Relaxed structures: amorphous SiO2/HfO2 with an oxide layer of 50% Te and 50% V

Each slab has the added oxide between SiO2 below and HfO2 above. Learned potentials melted, quenched and relaxed it. DFT then relaxed only its middle, for up to 12 steps.

A slab (Hf24O114Si24Te4V4), relaxed in r2SCAN:
170
Lattice="10.5 0 0 0 10.5 0 0 0 30" pbc="T T F"
O 2.502 4.258 5.038
O 5.231 5.897 5.261
O 10.445 3.09 5.457
Si 3.899 4.96 5.688
O 7.493 2.953 5.882
O 7.966 6.501 5.917
O 4.702 3.563 6.016
Si 1.437 3.488 6.051
Si 9.06 3.06 6.397
Si 6.396 6.218 6.404
O 0.376 6.528 6.43
O 2.119 2.193 6.716
O 3.147 6.063 6.661
Si 6.14 3.351 6.765
Si 9.309 6.097 6.8
O 9.16 4.525 7.042
O 6.425 4.864 7.342
O 5.918 7.503 7.26
O 9.197 1.808 7.431
O 1.319 4.409 7.411
Si 1.668 5.991 7.351
O 5.834 2.175 7.834
O 5.696 10.062 7.999
O 3.481 0.656 8.08
O 9.209 6.753 8.248
Si 2.323 1.757 8.268
Si 6.169 8.598 8.42
Si 5.029 0.92 8.499
O 7.749 8.847 8.611
O 0.892 1.212 8.79
O 1.892 6.64 8.831
Si 9.854 1.72 8.913
Si 8.768 7.836 9.331
O 2.923 2.745 9.429
O 9.887 3.129 9.706
O 9.058 0.654 9.819
O 5.441 8.142 9.78
O 9.984 8.691 9.952
O 4.973 1.168 10.098
Si 1.919 6.198 10.416
O 7.984 7.154 10.547
Si 3.848 2.196 10.669
O 0.654 5.209 10.705
O 3.34 5.477 10.754
Si 9.763 10.06 10.79
Si 10.01 4.102 10.986
O 3.512 9.404 11.127
O 0.699 0.118 11.224
O 8.528 4.706 11.202
O 6.031 5.559 11.239
Si 4.999 8.777 11.201
O 4.723 3.38 11.283
O 1.823 7.45 11.424
Si 7.562 5.963 11.516
Si 4.58 4.978 11.662
O 2.893 1.559 11.816
O 6.196 9.714 11.759
O 8.812 9.822 12.077
Si 1.749 0.547 12.342
O 4.503 7.652 12.305
O 10.296 3.303 12.376
Si 2.919 8.258 12.35
Si 7.377 10.24 12.713
O 7.42 1.388 12.809
O 7.797 6.435 13.038
O 2.227 9.676 13.091
O 4.407 4.888 13.257
Te 6.715 3.026 13.422
O 0.961 1.283 13.549
Si 0.527 2.828 13.745
O 2.555 7.522 13.915
O 1.838 3.719 13.994
O 7.193 9.674 14.193
O 5.199 2.399 14.262
Hf 3.645 3.716 14.687
V 8.175 6.552 14.776
Te 1.69 8.767 15.044
O 10.089 2.843 15.074
O 7.566 3.36 15.075
O 9.374 5.305 15.165
O 8.872 8.056 15.303
O 6.865 6.221 15.584
O 3.184 9.776 15.59
Si 8.982 3.838 15.794
O 3.486 5.257 15.888
V 7.818 9.483 15.877
O 7.539 0.862 16.198
O 3.158 2.22 16.173
O 1.142 0.359 16.503
O 2.023 7.622 16.647
O 6.66 8.825 16.675
V 3.185 0.644 16.814
Te 1.913 5.736 16.782
O 4.927 0.354 17.035
O 9.207 9.75 17.241
Te 10.134 0.951 17.397
O 8.969 3.793 17.369
V 6.404 1.134 17.487
O 5.894 2.723 17.682
O 2.78 5.455 18.374
O 2.806 0.485 18.453
O 7.203 0.42 18.852
O 0.089 0.244 19.113
O 7.171 5.264 19.203
O 0.311 2.821 19.26
O 0.162 5.381 19.302
O 7.421 8.048 19.264
O 3.365 8.233 19.281
O 0.148 8.213 19.365
O 3.635 3.135 19.465
Hf 5.625 3.939 19.499
Hf 8.929 4.229 19.541
Hf 8.855 9.291 19.587
Hf 1.851 9.364 19.636
O 7.336 2.841 19.721
Hf 1.827 4.207 19.769
O 5.078 5.67 20.443
O 5.204 0.489 20.705
Hf 7.031 6.799 20.702
O 1.957 0.441 20.932
O 8.819 0.398 20.929
Hf 6.977 1.337 20.93
Hf 0.107 1.606 20.898
Hf 3.636 1.646 20.896
Hf 0.122 6.787 20.87
Hf 3.717 7.093 20.861
O 2.015 5.74 21.025
O 8.85 5.73 20.993
O 5.422 2.963 21.334
O 9.223 3.058 21.323
O 8.978 8.235 21.333
O 1.847 2.944 21.385
O 5.444 8.043 21.393
O 1.851 8.267 21.364
O 0.172 1.789 22.992
O 3.669 1.789 22.992
O 7.171 1.792 22.991
O 0.173 7.04 22.994
O 3.671 7.04 22.995
O 7.174 7.041 22.994
O 0.177 4.317 23.189
O 3.676 4.316 23.188
O 7.177 4.318 23.186
O 0.176 9.565 23.188
O 3.675 9.565 23.188
O 7.176 9.566 23.185
Hf 1.926 3.201 23.478
Hf 5.426 3.202 23.476
Hf 8.926 3.203 23.476
Hf 1.925 8.452 23.48
Hf 5.425 8.453 23.477
Hf 8.925 8.453 23.478
Hf 0.176 0.538 24.576
Hf 3.676 0.538 24.576
Hf 7.177 0.539 24.574
Hf 0.178 5.788 24.578
Hf 3.678 5.786 24.578
Hf 7.178 5.787 24.577
O 5.423 1.832 24.947
O 8.923 1.832 24.947
O 5.423 7.082 24.95
O 1.922 1.831 24.951
O 1.929 4.639 25.003
O 5.428 4.641 25.002
O 8.927 4.641 25.002
O 1.923 7.081 24.953
O 8.926 7.082 24.951
O 1.927 9.89 25.002
O 5.427 9.891 25.001
O 8.926 9.891 25.002

A slab (Hf24O114Si24Te4V4), relaxed in r2SCAN:
170
Lattice="10.5 0 0 0 10.5 0 0 0 30" pbc="T T F"
O 4.016 4.548 5.352
O 9.2 5.596 5.424
O 5.059 8.904 5.433
O 1.372 5.433 5.471
O 3.246 7.139 5.531
O 6.581 5.103 5.558
O 7.426 7.683 5.597
O 5.934 2.507 5.716
O 7.062 10.428 5.67
O 8.515 2.015 5.819
O 2.529 9.743 5.81
Si 2.9 5.617 5.939
O 0.161 3.307 5.992
Si 5.436 4.038 6.023
Si 7.759 6.128 6.006
O 0.315 0.647 6.122
Si 0.003 4.905 6.145
Si 3.629 8.592 6.103
Si 6.535 8.962 6.099
Si 7.073 1.446 6.249
Si 9.963 1.967 6.521
Si 1.467 10.311 6.895
O 5.168 4.098 7.638
O 2.956 5.472 7.564
O 7.894 6.068 7.617
O 0.84 8.974 7.613
O 10.377 5.223 7.744
O 3.792 8.636 7.739
O 6.391 8.9 7.738
O 7.075 1.338 7.868
O 2.117 0.875 7.968
O 9.82 1.981 8.142
O 5.305 6.587 8.098
O 4.625 1.343 8.447
Si 4.356 5.309 8.363
Si 5.158 8.145 8.48
Si 9.157 5.873 8.597
O 9.649 7.382 9.002
Si 10.408 8.803 8.965
Si 3.16 1.223 9.121
Si 6.086 1.694 9.126
O 9.379 10.083 9.116
Si 9.745 1.146 9.522
O 6.561 3.203 9.587
O 2.749 2.663 9.739
O 8.746 4.773 9.698
O 3.899 5.049 9.884
O 5.402 8.259 10.085
O 2.991 0.06 10.227
Si 7.969 3.505 10.343
O 0.894 8.89 10.27
O 0.564 0.984 10.45
O 8.751 2.08 10.398
O 6.081 0.911 10.537
Si 3.131 3.832 10.747
Si 1.542 10.258 10.925
O 7.772 7.307 11.185
O 1.767 4.58 11.306
Si 6.32 8.129 11.447
O 10.356 6.346 11.495
O 7.662 3.986 11.841
O 4.181 3.477 11.9
Te 1.929 6.394 11.921
O 6.776 9.535 12.047
Si 5.97 0.466 12.12
Te 5.192 5.302 12.228
Te 9.127 7.248 12.549
O 1.69 10.095 12.491
O 4.46 0.27 12.597
O 5.567 7.277 12.577
O 3.52 5.807 12.983
O 6.763 1.376 13.197
Si 7.699 4.332 13.417
O 8.486 5.79 13.552
O 1.21 6.676 13.639
O 6.116 4.687 13.787
Hf 2.936 0.391 13.905
O 8.393 3.183 14.234
O 2.095 2.056 14.375
O 9.11 0.631 14.543
V 7.79 1.496 14.695
O 1.72 4.503 15.074
Si 1.434 6.065 15.184
O 4.4 0.685 15.344
O 2.041 9.784 15.359
O 6.809 10.218 15.523
Si 1.976 3.024 15.682
O 10.388 6.336 15.653
O 2.601 6.798 15.98
O 7.46 2.037 16.343
O 8.102 4.948 16.427
V 5.388 10.315 16.361
O 3.371 2.937 16.534
Te 0.618 10.295 16.466
O 0.722 2.611 16.625
O 4.6 8.794 16.551
V 8.953 6.254 16.685
O 7.718 7.491 17.134
O 0.306 8.567 17.085
Hf 3.566 7.4 17.616
O 5.467 0.895 17.906
O 1.596 0.538 18.007
O 9.707 6.099 18.242
O 9.243 0.99 18.284
Hf 7.547 2.304 18.277
Hf 4.043 2.553 18.334
O 5.801 3.534 18.539
O 2.054 6.199 18.538
Hf 0.345 2.365 18.627
O 9.113 3.54 18.588
O 6.064 8.907 18.582
O 4.823 6.294 18.685
O 2.42 8.666 18.705
V 7.476 7.989 18.834
O 2.187 3.281 18.852
O 9.086 8.694 18.946
Hf 0.593 7.669 18.956
O 7.419 6.463 19.722
O 3.82 1.144 19.811
O 7.313 1.106 19.933
Hf 5.729 5.05 19.94
Hf 2.016 4.917 20.038
Hf 9.183 5.052 20.017
Hf 2.233 10.307 19.974
Hf 5.602 10.363 19.989
Hf 9.157 10.451 20.045
O 0.459 1.065 20.224
O 0.322 3.782 20.435
O 3.954 4.166 20.448
O 0.346 6.288 20.431
O 7.45 4.017 20.528
O 0.501 9.08 20.468
O 7.375 9.148 20.564
O 3.996 9.234 20.581
O 2.176 5.086 22.147
O 5.678 5.087 22.146
O 9.176 5.086 22.145
O 2.175 10.338 22.158
O 5.678 10.337 22.156
O 9.174 10.337 22.161
O 2.176 2.557 22.345
O 5.673 2.558 22.346
O 9.174 2.558 22.347
O 5.674 7.811 22.35
O 2.176 7.812 22.35
O 9.176 7.811 22.351
Hf 0.426 3.672 22.628
Hf 3.925 3.671 22.63
Hf 7.424 3.673 22.628
Hf 0.426 8.925 22.643
Hf 3.926 8.924 22.64
Hf 7.425 8.925 22.641
Hf 2.175 1.088 23.74
Hf 5.675 1.086 23.739
Hf 9.174 1.09 23.742
Hf 2.175 6.333 23.733
Hf 5.674 6.333 23.733
Hf 9.175 6.332 23.733
O 0.425 5.037 24.102
O 3.926 5.037 24.103
O 7.428 5.038 24.103
O 0.426 10.292 24.117
O 3.929 10.29 24.114
O 7.423 10.291 24.117
O 0.425 2.234 24.157
O 3.923 2.232 24.161
O 7.423 2.234 24.158
O 0.425 7.478 24.162
O 3.924 7.478 24.162
O 7.423 7.478 24.161

A slab (Hf24O114Si24Te4V4), relaxed in r2SCAN:
170
Lattice="10.5 0 0 0 10.5 0 0 0 30" pbc="T T F"
O 4.233 2.712 5.225
O 6.726 3.791 5.155
O 1.91 1.123 5.615
O 9.252 4.657 5.652
Si 5.255 3.833 5.841
O 4.84 5.424 5.819
O 0.233 6.815 5.969
O 0.331 9.541 5.99
Si 3.357 1.663 6.142
Si 7.985 3.82 6.183
O 4.16 0.255 6.369
O 8.543 8.26 6.444
O 8.288 2.269 6.502
Si 10.364 5.351 6.607
Si 10.164 8.204 6.604
Si 1.011 0.326 6.716
O 1.026 4.237 6.75
O 6.202 9.382 6.843
O 4.175 7.852 6.975
Si 4.406 6.244 7.185
Si 4.647 9.438 7.223
O 10.489 1.35 7.422
O 2.946 2.609 7.423
O 5.408 3.419 7.437
Si 7.622 9.087 7.497
O 7.623 4.59 7.574
O 3.037 5.492 7.576
Si 8.918 1.454 7.74
Si 2.288 4.052 7.751
O 8.337 10.475 7.834
O 1.908 10.267 7.941
O 9.9 5.67 8.139
O 10.433 8.205 8.218
Si 6.268 4.406 8.427
O 5.475 5.844 8.394
O 4.267 9.809 8.764
O 7.386 8.302 8.882
O 8.599 2.178 9.138
Si 10.288 6.881 9.145
Si 2.838 10.49 9.241
O 2.027 4.121 9.401
O 3.419 1.437 9.664
O 1.242 6.629 9.808
O 6.628 3.732 9.88
O 9.169 7.032 10.29
Si 7.851 2.764 10.425
Si 7.98 8.148 10.374
O 1.764 10.035 10.423
Si 1.714 5.268 10.529
O 8.656 9.601 10.58
O 7.422 1.425 11.241
O 1.689 1.904 11.466
Te 3.595 2.103 11.499
O 8.837 3.498 11.457
O 0.498 4.824 11.467
Si 1.078 0.403 11.648
O 2.96 5.595 11.56
O 6.993 7.848 11.592
Si 8.458 0.235 11.678
O 10.008 0.697 11.863
O 4.045 0.293 12.024
O 3.386 8.142 12.325
Si 9.957 4.101 12.445
Si 3.228 9.658 12.913
O 1.684 10.172 12.978
O 7.784 10.153 13.029
Te 3.223 6.396 13.335
O 3.116 2.751 13.354
O 9.089 5.152 13.357
O 0.319 3.165 13.467
Te 6.855 8.591 13.574
O 8.576 7.817 13.981
Si 1.83 3.371 14.115
O 1.977 5.03 14.074
O 4.034 9.733 14.33
O 1.992 7.605 14.382
Te 9.632 6.413 14.687
O 6.76 9.549 15.252
O 1.866 2.703 15.584
O 6.04 6.777 15.868
V 3.686 9.885 16.05
O 8.636 5.787 16.07
O 2.073 10.078 16.103
V 1.872 7.83 16.151
O 2.126 6.276 16.597
O 7.252 1.679 16.702
O 0.287 8.085 16.674
O 3.715 8.284 16.711
O 4.769 0.438 16.926
O 6.712 4.487 17.045
Hf 6.917 10.227 17.046
Si 1.444 2.519 17.147
V 6.965 6.353 17.093
O 3.934 4.414 17.236
O 0.153 1.58 17.299
O 7.84 8.065 17.262
Si 7.016 3.008 17.591
O 1.166 4.121 17.598
V 2.723 5.042 18.004
O 2.628 2.052 18.219
O 8.416 10.163 18.471
O 8.284 3.149 18.647
O 5.933 6.711 18.637
Hf 9.449 8.055 18.567
O 5.86 2.555 18.723
O 8.388 6.11 18.749
O 3.105 6.667 18.813
O 5.866 9.823 18.863
O 0.348 6.462 19.01
O 0.375 9.669 19.022
O 3.308 9.793 18.984
Hf 9.903 0.978 19.086
Hf 4.351 1.065 19.07
Hf 9.786 4.678 19.334
Hf 4.465 8.115 19.298
O 0.137 2.846 19.515
O 2.79 4.451 19.749
O 8.305 8.197 20.27
Hf 7.094 6.295 20.395
Hf 7.225 9.949 20.44
O 8.322 1.177 20.521
Hf 1.845 2.81 20.494
Hf 7.077 2.927 20.485
Hf 1.786 6.508 20.486
Hf 1.844 9.774 20.475
O 3.117 1.241 20.634
O 8.398 4.597 20.776
O 3.136 8.089 20.821
O 0.603 0.95 20.892
O 5.769 1.104 20.852
O 5.886 4.632 20.876
O 5.809 8.073 20.889
O 0.619 4.759 20.979
O 0.627 8.111 20.996
O 1.74 2.873 22.578
O 6.99 2.875 22.577
O 1.738 6.363 22.579
O 6.989 6.365 22.579
O 1.736 9.864 22.575
O 6.986 9.869 22.573
O 4.463 2.865 22.777
O 9.711 2.867 22.771
O 4.46 6.363 22.778
O 9.71 6.366 22.775
O 4.458 9.861 22.771
O 9.709 9.867 22.765
Hf 0.324 1.117 23.057
Hf 5.572 1.113 23.059
Hf 0.327 4.616 23.061
Hf 5.577 4.615 23.065
Hf 0.323 8.116 23.058
Hf 5.572 8.113 23.061
Hf 2.988 2.863 24.165
Hf 8.238 2.865 24.161
Hf 2.986 6.361 24.166
Hf 8.238 6.366 24.164
Hf 2.985 9.859 24.162
Hf 8.237 9.865 24.157
O 1.69 1.117 24.531
O 6.941 1.119 24.53
O 1.693 4.615 24.539
O 6.944 4.618 24.54
O 1.689 8.113 24.534
O 6.942 8.12 24.532
O 4.13 1.108 24.584
O 9.382 1.113 24.582
O 4.136 4.611 24.591
O 9.386 4.614 24.585
O 4.131 8.113 24.589
O 9.383 8.119 24.583

A slab (Hf24O114Si24Te4V4), relaxed in r2SCAN:
170
Lattice="10.5 0 0 0 10.5 0 0 0 31" pbc="T T F"
O 2.177 1.953 5.467
O 4.917 3.121 5.729
O 10.025 1.533 5.885
O 7.594 2.522 5.981
O 1.139 9.95 5.987
O 7.888 10.375 6.114
Si 1.027 1.058 6.245
Si 3.613 2.255 6.24
O 4.228 0.771 6.414
Si 8.544 1.323 6.53
O 7.317 7.693 6.511
Si 6.32 3.353 6.566
O 6.665 4.953 6.573
O 0.892 7.412 6.726
O 9.104 5.886 6.846
O 3.289 8.769 6.865
Si 1.653 8.799 7.034
O 0.946 4.78 7.068
Si 7.343 9.203 7.114
Si 7.544 6.204 7.154
Si 0.102 6.146 7.375
Si 4.272 9.977 7.383
O 3.107 3.1 7.54
O 5.803 9.532 7.506
O 1.308 1.248 7.851
O 6.145 2.661 8.044
Si 2.081 4.221 8.075
O 8.712 1.345 8.174
O 3.034 5.487 8.431
O 8.376 9.32 8.394
O 1.35 9.315 8.576
O 7.179 6.339 8.732
O 3.615 0.023 8.768
Si 2.012 0.276 8.962
O 10.498 6.438 8.955
Si 8.544 0.18 9.298
O 1.454 3.635 9.429
O 6.905 0.656 9.622
Si 6.386 2.21 9.622
O 4.931 6.969 9.668
Si 3.659 6.011 9.847
Si 6.5 6.959 10.078
O 1.607 0.959 10.318
O 7.633 3.019 10.299
O 5.02 2.469 10.482
O 2.488 7.003 10.464
O 7.013 8.42 10.514
Si 1.321 2.541 10.634
Te 0.619 6.995 10.679
O 8.833 10.287 10.826
O 10.244 2.567 10.88
O 4.026 4.832 10.852
O 6.861 6.013 11.34
Si 8.807 3.048 11.43
Si 4.104 3.352 11.538
Si 7.359 9.666 11.516
O 2.529 2.886 11.648
O 9.03 4.624 11.731
O 5.923 10.334 11.928
Si 8.128 5.797 12.326
O 9.152 7.08 12.309
O 4.548 8.03 12.356
O 2.684 10.073 12.465
O 8.475 2.169 12.717
V 4.438 9.586 12.679
O 8.011 9.227 12.943
O 4.679 3.331 13.027
O 0.298 8.915 13.111
O 0.367 1.02 13.209
Si 9.297 8.348 13.37
Si 1.32 10.224 13.422
O 0.562 5.017 13.718
O 7.629 5.579 13.823
O 3.241 5.358 14.132
V 9.471 1.78 14.25
O 4.74 9.645 14.357
V 1.709 5.142 14.839
O 8.687 0.563 14.87
O 9.103 7.775 14.861
O 1.944 10.169 14.895
O 8.634 3.36 15
Hf 4.373 3.639 14.979
Si 7.687 4.604 15.138
O 4.562 1.74 15.41
O 6.127 4.353 15.431
Te 4.956 7.353 15.386
O 0.192 2.067 15.558
O 2.28 3.58 15.73
Hf 3.567 0.129 15.955
O 1.328 6.349 16.017
O 3.762 8.487 16.349
O 8.2 5.614 16.421
O 6.564 7.832 16.399
O 4.216 6.054 16.539
Si 1.372 2.437 16.559
Te 8.457 7.515 16.67
O 2.345 1.276 17.036
Hf 2.602 7.039 17.498
O 10.333 0.488 17.717
O 7.501 3.214 17.677
O 4.643 0.196 17.826
O 0.593 3.137 17.824
O 4.486 3.373 17.794
O 1.134 8.504 17.816
Hf 5.88 2.025 18.238
O 7.577 0.756 18.272
Hf 9.179 2.095 18.299
O 2.396 5.404 18.703
O 8.762 6.605 18.675
Hf 7.606 4.864 18.914
O 5.822 5.824 19.022
O 3.617 7.865 19.014
Te 0.65 9.858 19.011
O 6.123 8.915 19.167
O 9.346 3.881 19.425
O 9.356 9.191 19.355
V 4.63 9.937 19.434
Hf 4.198 4.362 19.511
Hf 0.926 4.229 19.586
O 6.063 3.273 19.847
O 2.929 10.065 19.94
O 5.639 0.752 20.043
O 2.528 3.124 20.017
Hf 7.686 10.307 20.093
O 9.252 1.365 20.166
Hf 5.971 7.308 20.492
Hf 9.42 7.386 20.513
O 0.841 8.447 20.562
O 0.458 5.884 20.747
O 7.697 5.866 20.815
O 4.094 6.13 20.878
Hf 2.852 8.002 20.866
O 7.709 8.435 21.014
O 4.63 8.821 21.165
O 0.625 3.495 21.595
O 4.271 3.63 21.604
O 7.568 0.777 21.918
O 7.725 3.329 21.899
O 0.789 1.04 22.029
O 4.129 1.192 22.088
Hf 9.468 2.351 22.131
Hf 2.457 2.406 22.156
Hf 5.911 2.473 22.178
O 2.428 6.871 22.583
O 5.93 6.871 22.577
O 9.442 6.867 22.582
Hf 0.7 5.334 22.781
Hf 4.199 5.337 22.78
Hf 7.704 5.335 22.779
O 5.938 9.443 23.248
O 2.449 4.348 23.278
O 9.448 4.344 23.287
O 5.95 4.351 23.277
O 2.433 9.442 23.259
O 9.433 9.438 23.262
Hf 0.678 0.04 23.807
Hf 4.18 0.043 23.797
Hf 7.681 0.042 23.808
O 2.438 1.378 23.962
O 5.937 1.378 23.964
O 9.439 1.374 23.98
Hf 2.435 7.774 24.388
Hf 5.936 7.779 24.383
Hf 9.439 7.77 24.39
O 0.69 6.519 24.526
O 4.189 6.523 24.52
O 7.689 6.525 24.517
O 0.685 8.96 25.108
O 4.191 8.965 25.1
O 7.679 8.963 25.108

A slab (Hf24O114Si24Te4V4), relaxed in r2SCAN:
170
Lattice="10.5 0 0 0 10.5 0 0 0 30" pbc="T T F"
O 7.251 0.693 5.272
O 0.292 7.362 5.303
O 4.544 0.043 5.356
O 1.915 9.595 5.428
O 9.718 9.804 5.388
O 3.735 7.748 5.497
O 5.562 2.706 5.746
O 0.119 4.393 5.721
Si 5.759 1.071 5.909
Si 0.486 8.895 5.872
Si 3.477 9.357 5.878
Si 8.717 0.44 6.004
O 9.642 1.796 6.003
O 4.323 5.068 6.003
Si 0.344 5.976 6.199
Si 3.5 6.407 6.459
Si 5.507 4.121 6.618
Si 10.071 3.192 6.715
O 6.832 5.11 6.75
O 1.92 6.02 6.677
O 9.479 6.137 7.129
O 5.866 0.78 7.505
O 8.721 3.647 7.48
O 0.529 8.757 7.507
O 3.595 9.379 7.506
O 8.28 10.356 7.476
Si 8.234 5.179 7.617
O 0.654 3.058 7.931
O 4.152 6.838 7.886
O 6.113 8.684 7.892
O 5.189 3.599 8.126
Si 6.819 10.139 8.159
Si 4.563 8.34 8.31
O 0.574 0.648 8.503
Si 0.458 9.596 8.879
O 7.863 5.859 9.049
Si 0.446 2.087 9.197
Si 5.412 3.328 9.698
O 9.624 9.243 9.691
O 1.733 9.237 9.818
O 6.863 10.329 9.787
O 4.4 8.399 9.891
O 9.518 2.077 9.973
O 6.983 3.008 10.106
O 1.657 2.523 10.161
O 4.351 2.188 10.261
O 5.026 4.773 10.312
Si 8.385 5.885 10.592
O 9.199 4.492 10.7
Si 8.476 3.022 10.791
Si 2.928 2.041 11.051
O 9.368 7.082 11.073
Si 9.54 8.702 11.215
Si 1.896 9.55 11.405
Si 6.866 10.139 11.425
Si 4.472 8.217 11.49
O 2.494 0.567 11.573
O 7.113 5.854 11.58
Si 5.569 5.378 11.706
O 5.649 9.201 11.947
O 8.239 9.361 11.874
O 4.708 6.706 11.982
O 0.41 9.167 11.991
O 3.011 8.607 12.079
O 6.798 1.023 12.226
O 2.935 3.161 12.255
O 8.583 2.789 12.393
Te 1.652 4.562 12.51
O 5.393 4.155 12.72
O 0.615 3.603 13.659
O 2.594 5.665 13.661
Te 7.937 1.727 13.836
O 4.489 1.651 13.956
Si 5.076 3.152 13.971
O 10.442 0.839 14.1
O 6.627 2.926 14.502
V 0.468 2.142 14.881
O 5.022 6.48 14.917
O 9.128 2.924 14.981
O 4.195 4.022 14.998
O 2.082 1.905 15.202
V 3.632 5.802 15.213
Hf 3.77 0.734 15.634
O 5.223 9.789 15.931
O 2.747 7.19 15.957
O 2.238 9.893 16.089
O 0.999 4.723 16.541
O 0.041 2.311 16.834
Te 9.571 3.98 16.782
V 1.949 8.435 16.908
O 3.63 5.154 17.041
O 0.385 7.896 17.032
O 7.451 8.116 17.001
V 6.461 9.495 17.123
O 4.147 1.75 17.163
Te 5.948 4.587 17.222
O 7.338 0.399 17.394
O 7.427 3.345 17.421
Si 2.159 4.8 17.645
O 2.244 3.482 18.637
O 6.264 5.894 18.606
O 2.201 8.598 18.631
O 9.63 3.629 18.714
O 5.213 3.695 18.69
O 5.856 8.953 18.693
O 1.803 5.894 18.806
O 2.18 0.898 19.044
O 9.19 6.201 18.976
O 9.237 8.708 19.006
O 9.313 1.022 19.073
Hf 7.503 1.936 19.077
Hf 7.557 7.567 19.12
Hf 3.898 2.059 19.18
Hf 0.374 7.485 19.226
O 5.693 1.11 19.271
Hf 0.53 2.101 19.3
O 7.459 3.62 20.299
Hf 9.202 4.821 20.457
Hf 5.637 4.872 20.506
Hf 2.346 9.916 20.516
Hf 5.636 9.974 20.549
Hf 9.234 10.053 20.538
Hf 2.279 4.806 20.577
O 3.904 3.541 20.675
O 0.547 3.599 20.697
O 0.569 8.873 20.684
O 3.999 8.891 20.677
O 7.411 8.86 20.7
O 7.57 0.896 20.938
O 3.997 6.032 20.92
O 7.404 6.137 20.91
O 0.449 6.177 20.938
O 0.452 0.903 20.976
O 3.897 0.887 20.966
O 2.22 4.993 22.617
O 5.72 4.991 22.615
O 9.217 4.994 22.618
O 2.221 10.244 22.614
O 5.718 10.24 22.616
O 9.217 10.243 22.613
O 2.22 2.27 22.81
O 5.719 2.267 22.81
O 9.219 2.269 22.809
O 2.218 7.518 22.808
O 5.719 7.516 22.81
O 9.218 7.518 22.809
Hf 0.469 1.156 23.097
Hf 3.968 1.153 23.101
Hf 7.468 1.153 23.1
Hf 0.468 6.404 23.101
Hf 3.968 6.402 23.098
Hf 7.468 6.402 23.101
Hf 2.22 3.739 24.201
Hf 5.72 3.737 24.199
Hf 9.219 3.738 24.2
Hf 2.22 8.989 24.197
Hf 5.719 8.986 24.199
Hf 9.219 8.989 24.197
O 0.469 2.59 24.625
O 3.969 2.588 24.627
O 7.47 2.588 24.626
O 0.469 5.032 24.573
O 3.97 5.029 24.572
O 7.466 5.029 24.573
O 0.469 7.841 24.625
O 3.968 7.838 24.623
O 7.469 7.838 24.626
O 0.468 10.282 24.566
O 3.968 10.279 24.573
O 7.469 10.28 24.572
